Relaxed surfaces of CTa2 (P-3m1)

Miller indices refer to the conventional cell with roughly a = 3.1 Å, c = 4.9 Å. A slab's termination, or an adsorbate's site, needn't be the most stable one. Unless it was free, the lattice is the bulk crystal's, which may come from another functional.

A (0001) slab (3 C and 6 Ta atoms), relaxed in r2SCAN:
9
Lattice="3.1103 0 0 -1.5551 2.6936 0 0 0 27.2904" pbc="T T F"
Ta 1.555 0.898 7.475
C 0 0 8.691
Ta 0 1.796 9.935
Ta 1.555 0.898 12.399
C 0 0 13.645
Ta 0 1.796 14.891
Ta 1.555 0.898 17.355
C 0 0 18.599
Ta 0 1.796 19.816

A (01-11) slab (7 C and 14 Ta atoms), relaxed in r2SCAN:
21
Lattice="3.1103 0 0 -1.5551 5.6289 0 0 0 29.4689" pbc="T T F"
C 1.557 5.604 7.513
Ta 0.002 4.112 7.581
Ta 1.557 1.451 7.859
Ta 1.557 5.387 9.834
C 1.556 1.292 10.004
Ta 0.001 2.826 10.19
Ta 1.556 1.054 12.171
C 0.001 2.584 12.368
Ta 1.555 4.112 12.56
Ta 0.001 2.336 14.541
C 1.555 3.867 14.734
Ta -0.001 5.397 14.928
Ta 1.555 3.621 16.909
C -0.001 5.15 17.101
Ta -0.001 1.051 17.298
Ta -0.001 4.908 19.279
C -0.001 0.813 19.465
Ta 1.553 2.347 19.635
Ta -0.002 0.654 21.61
Ta -0.002 3.622 21.888
C 1.553 2.13 21.956

A (01-12) slab (9 C and 18 Ta atoms), relaxed in r2SCAN:
27
Lattice="3.1103 0 0 0 7.311 0 0 0 30.1" pbc="T T F"
Ta 1.555 1.459 7.594
C 0 7.281 7.709
Ta 1.555 5.848 8.206
Ta 0 3.498 9.242
C 1.555 1.986 9.619
Ta 0 0.494 9.954
Ta 1.555 5.484 11.083
C 0 3.98 11.394
Ta 1.555 2.475 11.713
Ta 0 0.15 12.917
C 1.555 5.952 13.23
Ta 0 4.442 13.542
Ta 1.555 2.138 14.731
C 0 0.628 15.05
Ta 1.555 6.429 15.369
Ta 0 4.125 16.558
C 1.555 2.615 16.869
Ta 0 1.106 17.183
Ta 1.555 6.092 18.387
C 0 4.588 18.706
Ta 1.555 3.084 19.017
Ta 0 0.762 20.146
C 1.555 6.581 20.481
Ta 0 5.07 20.858
Ta 1.555 2.72 21.894
C 0 1.286 22.391
Ta 1.555 7.109 22.506

A (01-13) slab (10 C and 20 Ta atoms), relaxed in r2SCAN:
30
Lattice="3.1103 0 0 -1.5551 9.4725 0 0 0 28.7495" pbc="T T F"
Ta 1.555 1.373 7.599
C 1.555 9.413 8.007
Ta 0 8.111 8.763
Ta 0 3.736 8.902
C 1.555 2.338 9.482
Ta 0 0.921 10.088
Ta 1.555 6.028 10.229
C 0 4.606 10.858
Ta 1.555 3.188 11.457
Ta 0 8.317 11.656
C 1.555 6.893 12.249
Ta 0 5.47 12.845
Ta 0 1.138 13.082
C 0 9.186 13.667
Ta 1.555 7.76 14.262
Ta 1.555 3.448 14.488
C 0 2.022 15.083
Ta 1.555 0.597 15.668
Ta 0 5.738 15.904
C 1.555 4.315 16.5
Ta 0 2.891 17.094
Ta 1.555 8.02 17.293
C 0 6.602 17.892
Ta 1.555 5.18 18.52
Ta 1.555 0.814 18.661
C 1.555 8.87 19.267
Ta 0 7.473 19.848
Ta 0 3.098 19.986
C 1.555 1.796 20.742
Ta 0 0.362 21.15
